Relaxed structures: Ta2ReS6

In Ta2ReS6, every Ta atom was replaced by V or Nb. Each began in the structure of Ta2ReS6, and the atoms and the lattice relaxed within its symmetry.

Ta2ReS6 (Cm), relaxed in rVV10 (our DFT code):
{"group": "Cm", "cell": {"a": 5.697, "b": 9.867, "c": 6.409, "beta": 107.06}, "sites": [["Re", "2a", 0.5, 0, 0], ["S", "2a", 0.0893, 0, 0.7432], ["S", "2a", 0.2583, 0, 0.2563], ["S", "4b", 0.0783, 0.3369, 0.7434], ["S", "4b", 0.2479, 0.3368, 0.2565], ["Ta", "4b", 0.0001, 0.1667, 0]]}

Ta2ReS6 (Cm), relaxed in vdW-DF3-opt2 (Quantum ESPRESSO):
{"group": "Cm", "cell": {"a": 5.616, "b": 9.726, "c": 6.326, "beta": 107.02}, "sites": [["Re", "2a", 0, 0.5, 0], ["S", "2a", 0.0892, 0, 0.7411], ["S", "2a", 0.2593, 0, 0.2583], ["S", "4b", 0.0774, 0.3372, 0.7413], ["S", "4b", 0.2483, 0.337, 0.2585], ["Ta", "4b", 0.0001, 0.1667, 0]]}

Ta2ReS6 (Cm), relaxed in HSE06+D3(BJ) (our DFT code):
{"group": "Cm", "cell": {"a": 5.538, "b": 9.592, "c": 6.132, "beta": 107.32}, "sites": [["Re", "2a", 0.0001, 0.5, 0.0001], ["S", "2a", 0.0879, 0, 0.7352], ["S", "2a", 0.2615, 0, 0.2642], ["S", "4b", 0.0752, 0.3374, 0.7355], ["S", "4b", 0.25, 0.3372, 0.2643], ["Ta", "4b", 0.0001, 0.1667, 0]]}

Ta2ReS6 (Cm), relaxed in vdW-DF-C09 (SIESTA):
{"group": "Cm", "cell": {"a": 5.584, "b": 9.67, "c": 6.19, "beta": 107.34}, "sites": [["Re", "2a", 0.0001, 0.5, 0.0002], ["S", "2a", 0.0858, 0, 0.734], ["S", "2a", 0.2607, 0, 0.2653], ["S", "4b", 0.0754, 0.3367, 0.7342], ["S", "4b", 0.2514, 0.3365, 0.2656], ["Ta", "4b", 0.0001, 0.1667, 0]]}

V2ReS6 (Cm), relaxed in rVV10 (our DFT code):
{"group": "Cm", "cell": {"a": 5.513, "b": 9.55, "c": 6.273, "beta": 107.02}, "sites": [["Re", "2a", 0.0001, 0.5, 0.9999], ["S", "2a", 0.2533, 0.5, 0.748], ["S", "2a", 0.4211, 0.5, 0.252], ["S", "4b", 0.2475, 0.1686, 0.7485], ["S", "4b", 0.4153, 0.1685, 0.252], ["V", "4b", 0.4998, 0.3333, 0.9999]]}

V2ReS6 (Cm), relaxed in vdW-DF3-opt2 (Quantum ESPRESSO):
{"group": "Cm", "cell": {"a": 5.425, "b": 9.399, "c": 6.163, "beta": 107.07}, "sites": [["Re", "2a", 0.0001, 0.5, 0.9999], ["S", "2a", 0.2526, 0.5, 0.7448], ["S", "2a", 0.4227, 0.5, 0.2553], ["S", "4b", 0.2462, 0.1689, 0.7453], ["S", "4b", 0.4163, 0.1687, 0.2552], ["V", "4b", 0.4998, 0.3334, 0.9999]]}

V2ReS6 (Cm), relaxed in HSE06+D3(BJ) (our DFT code):
{"group": "Cm", "cell": {"a": 5.324, "b": 9.224, "c": 5.966, "beta": 107.32}, "sites": [["Re", "2a", 0.0002, 0.5, 0.9999], ["S", "2a", 0.252, 0.5, 0.7395], ["S", "2a", 0.4257, 0.5, 0.2604], ["S", "4b", 0.2438, 0.1695, 0.7403], ["S", "4b", 0.4174, 0.1692, 0.2603], ["V", "4b", 0.4997, 0.3334, 0.9999]]}

V2ReS6 (Cm), relaxed in vdW-DF-C09 (SIESTA):
{"group": "Cm", "cell": {"a": 5.406, "b": 9.364, "c": 6.037, "beta": 107.39}, "sites": [["Re", "2a", 0.0001, 0.5, 0.9999], ["S", "2a", 0.25, 0.5, 0.7373], ["S", "2a", 0.4253, 0.5, 0.2627], ["S", "4b", 0.2436, 0.1688, 0.738], ["S", "4b", 0.4188, 0.1686, 0.2627], ["V", "4b", 0.4997, "1/3", 0.9998]]}

Nb2ReS6 (Cm), relaxed in rVV10 (our DFT code):
{"group": "Cm", "cell": {"a": 5.709, "b": 9.888, "c": 6.373, "beta": 107.15}, "sites": [["Nb", "4b", 0.0001, 0.1667, 0], ["Re", "2a", 0, 0.5, 0.0001], ["S", "2a", 0.0909, 0, 0.7419], ["S", "2a", 0.26, 0, 0.2574], ["S", "4b", 0.0773, 0.3378, 0.7422], ["S", "4b", 0.2473, 0.3376, 0.2576]]}

Nb2ReS6 (Cm), relaxed in vdW-DF3-opt2 (Quantum ESPRESSO):
{"group": "Cm", "cell": {"a": 5.624, "b": 9.74, "c": 6.279, "beta": 107.14}, "sites": [["Nb", "4b", 0.0001, 0.1667, 0.0001], ["Re", "2a", 0, 0.5, 0.0002], ["S", "2a", 0.0903, 0, 0.7392], ["S", "2a", 0.261, 0, 0.2602], ["S", "4b", 0.0763, 0.3379, 0.7395], ["S", "4b", 0.248, 0.3377, 0.2603]]}

Nb2ReS6 (Cm), relaxed in HSE06+D3(BJ) (our DFT code):
{"group": "Cm", "cell": {"a": 5.536, "b": 9.587, "c": 6.089, "beta": 107.4}, "sites": [["Nb", "4b", 0.0001, 0.1667, 0.0001], ["Re", "2a", 0.0001, 0.5, 0.0002], ["S", "2a", 0.0885, 0, 0.7338], ["S", "2a", 0.2625, 0, 0.2656], ["S", "4b", 0.0746, 0.3378, 0.7341], ["S", "4b", 0.2499, 0.3376, 0.2656]]}

Nb2ReS6 (Cm), relaxed in vdW-DF-C09 (SIESTA):
{"group": "Cm", "cell": {"a": 5.591, "b": 9.682, "c": 6.166, "beta": 107.39}, "sites": [["Nb", "4b", 0, 0.1667, 0], ["Re", "2a", 0.0001, 0.5, 0.0004], ["S", "2a", 0.0873, 0, 0.7329], ["S", "2a", 0.2622, 0, 0.2664], ["S", "4b", 0.0745, 0.3375, 0.7331], ["S", "4b", 0.2508, 0.3372, 0.2666]]}

V2ReS6 (Cm), held on the lattice of Ta2ReS6, relaxed in r2SCAN+D3(BJ) (our DFT code):
{"group": "Cm", "cell": {"a": 5.619, "b": 9.731, "c": 6.366, "beta": 106.95}, "sites": [["Re", "2a", 0, 0.5, 0.0001], ["S", "2a", 0.0857, 0, 0.7601], ["S", "2a", 0.244, 0, 0.2398], ["S", "4b", 0.0883, 0.3325, 0.76], ["S", "4b", 0.2469, 0.3324, 0.2396], ["V", "4b", 0.0001, 0.1667, 0]]}

V2ReS6 (Cm), held on the lattice of Ta2ReS6, relaxed in rVV10 (our DFT code):
{"group": "Cm", "cell": {"a": 5.697, "b": 9.867, "c": 6.409, "beta": 107.06}, "sites": [["Re", "2a", 0.0001, 0.5, 0.0002], ["S", "2a", 0.0847, 0, 0.7576], ["S", "2a", 0.2445, 0, 0.2422], ["S", "4b", 0.0877, 0.3324, 0.7575], ["S", "4b", 0.2477, 0.3322, 0.242], ["V", "4b", 0.0001, 0.1667, 0.0001]]}

V2ReS6 (Cm), held on the lattice of Ta2ReS6, relaxed in vdW-DF3-opt2 (Quantum ESPRESSO):
{"group": "Cm", "cell": {"a": 5.616, "b": 9.726, "c": 6.326, "beta": 107.01}, "sites": [["Re", "2a", 0.0001, 0.5, 0.0002], ["S", "2a", 0.0839, 0, 0.7561], ["S", "2a", 0.2444, 0, 0.2438], ["S", "4b", 0.0875, 0.3322, 0.756], ["S", "4b", 0.2483, 0.332, 0.2435], ["V", "4b", 0.0001, 0.1667, 0.0001]]}

V2ReS6 (Cm), held on the lattice of Ta2ReS6, relaxed in HSE06+D3(BJ) (our DFT code):
{"group": "Cm", "cell": {"a": 5.539, "b": 9.592, "c": 6.129, "beta": 107.31}, "sites": [["Re", "2a", 0, 0.5, 0.0002], ["S", "2a", 0.0813, 0, 0.7517], ["S", "2a", 0.2446, 0, 0.2482], ["S", "4b", 0.0867, 0.3316, 0.7516], ["S", "4b", 0.2503, 0.3314, 0.2478], ["V", "4b", 0.0002, 0.1667, 0.0001]]}

V2ReS6 (Cm), held on the lattice of Ta2ReS6, relaxed in vdW-DF-C09 (SIESTA):
{"group": "Cm", "cell": {"a": 5.584, "b": 9.67, "c": 6.19, "beta": 107.33}, "sites": [["Re", "2a", 0, 0.5, 0.0004], ["S", "2a", 0.0809, 0, 0.748], ["S", "2a", 0.247, 0, 0.2518], ["S", "4b", 0.0848, 0.3321, 0.748], ["S", "4b", 0.2512, 0.3319, 0.2513], ["V", "4b", 0.0002, 0.1667, 0.0001]]}
